Relaxed structures: P63/mmc Ta2AlC(0001) on Pnma BiCuS2(001)

12 cells of Ta2AlC(0001) on 4 of BiCuS2(001), with [11-20] along [100]; the film is strained by +0.7% and −2.4% in the plane and +1.0% along its normal. The learned potential PET-MAD placed the film on the substrate, for up to three pairs of terminations. DFT then relaxed up to 6 Å on each side of the interface, with the rest of the substrate held and the rest of the film rigid, and the same atoms of each slab alone.

The interface (24 Al, 32 Bi, 24 C, 32 Cu, 64 S and 48 Ta atoms), relaxed in r2SCAN+rVV10:
224
Lattice="0 6.1787 0 -15.567 0 0 0 0 56" pbc="T T F"
S -12.649 5.334 7.458
S -8.757 5.334 7.458
S -4.865 5.334 7.458
S -0.973 5.334 7.458
Cu -12.646 1.258 8.153
Cu -8.754 1.258 8.153
Cu -4.863 1.258 8.153
Cu -0.971 1.258 8.153
S -14.591 2.244 8.633
S -10.7 2.244 8.633
S -6.808 2.244 8.633
S -2.916 2.244 8.633
Bi -14.595 4.765 9.156
Bi -10.703 4.765 9.156
Bi -6.811 4.765 9.156
Bi -2.92 4.765 9.156
Bi -12.652 1.469 11.134
Bi -8.76 1.469 11.134
Bi -4.868 1.469 11.134
Bi -0.976 1.469 11.134
S -12.649 3.982 11.611
S -8.757 3.982 11.611
S -4.865 3.982 11.611
S -0.973 3.982 11.611
Cu -14.594 4.657 12.672
Cu -10.702 4.657 12.672
Cu -6.811 4.657 12.672
Cu -2.919 4.657 12.672
S -14.594 0.754 12.786
S -10.702 0.754 12.786
S -6.811 0.754 12.786
S -2.919 0.754 12.786
S -14.594 3.844 14.803
S -10.702 3.844 14.803
S -6.811 3.844 14.803
S -2.919 3.844 14.803
Cu -14.594 1.568 14.918
Cu -10.702 1.568 14.918
Cu -6.811 1.568 14.918
Cu -2.919 1.568 14.918
S -12.648 0.854 15.969
S -8.756 0.854 15.969
S -4.865 0.854 15.969
S -0.973 0.854 15.969
Bi -12.648 4.52 16.501
Bi -8.756 4.52 16.501
Bi -4.865 4.52 16.501
Bi -0.973 4.52 16.501
Bi -14.594 1.659 18.281
Bi -10.702 1.659 18.281
Bi -6.811 1.659 18.281
Bi -2.919 1.659 18.281
S -14.594 5.324 18.813
S -10.702 5.324 18.813
S -6.811 5.324 18.813
S -2.919 5.324 18.813
Cu -12.648 4.611 19.864
Cu -8.756 4.611 19.864
Cu -4.865 4.611 19.864
Cu -0.973 4.611 19.864
S -12.648 2.335 19.979
S -8.756 2.335 19.979
S -4.865 2.335 19.979
S -0.973 2.335 19.979
S -12.648 5.424 21.995
S -8.756 5.424 21.995
S -4.865 5.424 21.995
S -0.973 5.424 21.995
Cu -12.648 1.521 22.11
Cu -8.756 1.521 22.11
Cu -4.865 1.521 22.11
Cu -0.973 1.521 22.11
S -14.594 2.235 23.161
S -10.702 2.235 23.161
S -6.811 2.235 23.161
S -2.919 2.235 23.161
Bi -14.594 4.748 23.693
Bi -10.702 4.748 23.693
Bi -6.811 4.748 23.693
Bi -2.919 4.748 23.693
Bi -12.648 1.431 25.473
Bi -8.756 1.431 25.473
Bi -4.865 1.431 25.473
Bi -0.973 1.431 25.473
S -12.648 3.944 26.005
S -8.756 3.944 26.005
S -4.865 3.944 26.005
S -0.973 3.944 26.005
Cu -14.594 4.657 27.056
Cu -10.702 4.657 27.056
Cu -6.811 4.657 27.056
Cu -2.919 4.657 27.056
S -14.594 0.754 27.171
S -10.702 0.754 27.171
S -6.811 0.754 27.171
S -2.919 0.754 27.171
S -14.594 3.844 29.188
S -10.702 3.844 29.188
S -6.811 3.844 29.188
S -2.919 3.844 29.188
Cu -14.594 1.568 29.302
Cu -10.702 1.568 29.302
Cu -6.811 1.568 29.302
Cu -2.919 1.568 29.302
S -12.645 0.795 30.169
S -0.957 0.822 30.335
S -8.734 0.897 30.342
S -4.878 0.856 30.373
Bi -4.843 4.496 30.808
Bi -8.775 4.619 30.841
Bi -12.712 4.465 30.894
Bi -0.876 4.436 31.011
Bi -2.729 1.565 32.218
Bi -11.535 1.699 32.409
S -14.759 5.02 33.085
S -2.83 5.292 33.053
S -10.727 5.495 33.074
Bi -14.339 1.462 33.623
Bi -6.7 1.329 34.297
Cu -1.023 4.708 34.627
Cu -12.434 5.841 34.637
Cu -4.154 6.071 34.715
Cu -9.43 6.162 34.745
S -9.429 3.009 34.997
S -3.986 3.048 35.025
S -12.66 3.293 34.979
S -6.75 4.562 35.001
S -1.38 1.457 35.059
Ta -13.535 1.47 36.623
Ta -8.453 1.478 36.739
Ta -5.822 3.016 36.695
Ta -3.213 1.466 36.756
Ta -11.025 3.016 36.813
Ta -0.598 3.023 36.818
Ta -13.595 4.573 36.787
Ta -8.447 4.551 36.762
Ta -3.199 4.556 36.775
Ta -5.853 6.091 36.76
Ta -0.597 6.114 36.834
Ta -11.053 6.116 36.875
C -15.307 1.483 38.01
C -10.167 1.47 38.045
C -4.974 1.469 37.999
C -7.575 3.016 37.996
C -2.351 3.01 38.002
C -10.186 4.561 38.049
C -4.963 4.553 37.977
C -7.566 6.107 38.013
C -2.336 6.109 38.033
C -12.79 3.029 38.054
C -15.325 4.568 38.072
C -12.774 6.117 38.069
Ta -6.719 1.489 39.248
Ta -4.112 6.107 39.242
Ta -11.907 1.483 39.306
Ta -1.52 1.483 39.286
Ta -14.505 3.01 39.305
Ta -9.301 3.025 39.292
Ta -4.119 3.016 39.255
Ta -6.7 4.543 39.258
Ta -11.903 4.566 39.324
Ta -1.519 4.555 39.29
Ta -14.494 6.132 39.307
Ta -9.282 6.11 39.289
Al -13.647 1.476 41.532
Al -8.458 1.476 41.532
Al -3.269 1.476 41.532
Al -11.053 3.021 41.532
Al -5.864 3.021 41.532
Al -0.675 3.021 41.532
Al -13.647 4.566 41.532
Al -8.458 4.566 41.532
Al -3.269 4.566 41.532
Al -11.053 6.11 41.532
Al -5.864 6.11 41.532
Al -0.675 6.11 41.532
Ta -11.905 1.478 43.772
Ta -6.716 1.478 43.772
Ta -1.527 1.478 43.772
Ta -14.5 3.023 43.772
Ta -9.311 3.023 43.772
Ta -4.122 3.023 43.772
Ta -11.905 4.568 43.772
Ta -6.716 4.568 43.772
Ta -1.527 4.568 43.772
Ta -14.5 6.112 43.772
Ta -9.311 6.112 43.772
Ta -4.122 6.112 43.772
C -15.357 1.476 45.052
C -10.168 1.476 45.052
C -4.979 1.476 45.052
C -12.763 3.021 45.052
C -7.574 3.021 45.052
C -2.385 3.021 45.052
C -15.357 4.566 45.052
C -10.168 4.566 45.052
C -4.979 4.566 45.052
C -12.763 6.111 45.052
C -7.574 6.111 45.052
C -2.385 6.111 45.052
Ta -13.62 1.477 46.314
Ta -8.431 1.477 46.314
Ta -3.242 1.477 46.314
Ta -11.025 3.022 46.314
Ta -5.836 3.022 46.314
Ta -0.647 3.022 46.314
Ta -13.62 4.567 46.314
Ta -8.431 4.567 46.314
Ta -3.242 4.567 46.314
Ta -11.025 6.111 46.314
Ta -5.836 6.111 46.314
Ta -0.647 6.111 46.314
Al -11.882 1.475 48.549
Al -6.693 1.475 48.549
Al -1.504 1.475 48.549
Al -14.476 3.019 48.549
Al -9.287 3.019 48.549
Al -4.098 3.019 48.549
Al -11.882 4.564 48.549
Al -6.693 4.564 48.549
Al -1.504 4.564 48.549
Al -14.476 6.109 48.549
Al -9.287 6.109 48.549
Al -4.098 6.109 48.549

The strained slab of P63/mmc Ta2AlC(0001) alone (24 Al, 24 C and 48 Ta atoms), relaxed in r2SCAN+rVV10:
96
Lattice="0 6.1787 0 -15.567 0 0 0 0 25.6" pbc="T T F"
Ta -13.592 1.479 6.951
Ta -8.403 1.479 6.951
Ta -3.214 1.479 6.951
Ta -10.997 3.024 6.951
Ta -5.808 3.024 6.951
Ta -0.619 3.024 6.951
Ta -13.592 4.569 6.951
Ta -8.403 4.569 6.951
Ta -3.214 4.569 6.951
Ta -10.997 6.113 6.951
Ta -5.808 6.113 6.951
Ta -0.619 6.113 6.951
C -15.329 1.479 8.172
C -10.14 1.479 8.172
C -4.951 1.479 8.172
C -12.734 3.024 8.172
C -7.545 3.024 8.172
C -2.356 3.024 8.172
C -15.329 4.568 8.172
C -10.14 4.568 8.172
C -4.951 4.568 8.172
C -12.734 6.113 8.172
C -7.545 6.113 8.172
C -2.357 6.113 8.172
Ta -11.879 1.479 9.444
Ta -6.69 1.479 9.444
Ta -1.501 1.479 9.444
Ta -14.474 3.024 9.444
Ta -9.285 3.024 9.444
Ta -4.096 3.024 9.444
Ta -11.879 4.568 9.444
Ta -6.69 4.568 9.444
Ta -1.501 4.568 9.444
Ta -14.474 6.113 9.444
Ta -9.285 6.113 9.444
Ta -4.096 6.113 9.444
Al -13.631 1.478 11.687
Al -8.442 1.478 11.687
Al -3.253 1.478 11.687
Al -11.037 3.023 11.687
Al -5.848 3.023 11.687
Al -0.659 3.023 11.687
Al -13.631 4.567 11.687
Al -8.442 4.567 11.687
Al -3.253 4.567 11.687
Al -11.037 6.112 11.687
Al -5.848 6.112 11.687
Al -0.659 6.112 11.687
Ta -11.889 1.48 13.928
Ta -6.7 1.48 13.928
Ta -1.511 1.48 13.928
Ta -14.484 3.025 13.928
Ta -9.295 3.025 13.928
Ta -4.106 3.025 13.928
Ta -11.889 4.57 13.928
Ta -6.7 4.57 13.928
Ta -1.511 4.57 13.928
Ta -14.484 6.114 13.928
Ta -9.295 6.114 13.928
Ta -4.106 6.114 13.928
C -15.341 1.478 15.207
C -10.152 1.478 15.207
C -4.963 1.478 15.207
C -12.746 3.023 15.207
C -7.558 3.023 15.207
C -2.369 3.023 15.207
C -15.341 4.568 15.207
C -10.152 4.568 15.207
C -4.963 4.568 15.207
C -12.746 6.112 15.207
C -7.558 6.112 15.207
C -2.369 6.112 15.207
Ta -13.603 1.479 16.469
Ta -8.414 1.479 16.469
Ta -3.225 1.479 16.469
Ta -11.009 3.024 16.469
Ta -5.82 3.024 16.469
Ta -0.631 3.024 16.469
Ta -13.603 4.569 16.469
Ta -8.414 4.569 16.469
Ta -3.225 4.569 16.469
Ta -11.009 6.113 16.469
Ta -5.82 6.113 16.469
Ta -0.631 6.113 16.469
Al -11.865 1.477 18.704
Al -6.676 1.477 18.704
Al -1.487 1.477 18.704
Al -14.46 3.021 18.704
Al -9.271 3.021 18.704
Al -4.082 3.021 18.704
Al -11.865 4.566 18.704
Al -6.676 4.566 18.704
Al -1.487 4.566 18.704
Al -14.46 6.111 18.704
Al -9.271 6.111 18.704
Al -4.082 6.111 18.704
